Relaxed crystal structures

CsGdS2 (R-3m), relaxed in r2SCAN:
{"group": "R-3m", "cell": {"a": 4.134, "c": 24.207}, "sites": [["Cs", "3a", 0, 0, 0], ["Gd", "3b", 0, 0, 0.5], ["S", "6c", 0, 0, 0.2276]]}

SrCaSe2 (R-3m), relaxed in r2SCAN:
{"group": "R-3m", "cell": {"a": 4.316, "c": 21.159}, "sites": [["Sr", "3a", 0, 0, 0], ["Ca", "3b", 0, 0, 0.5], ["Se", "6c", 0, 0, 0.2456]]}
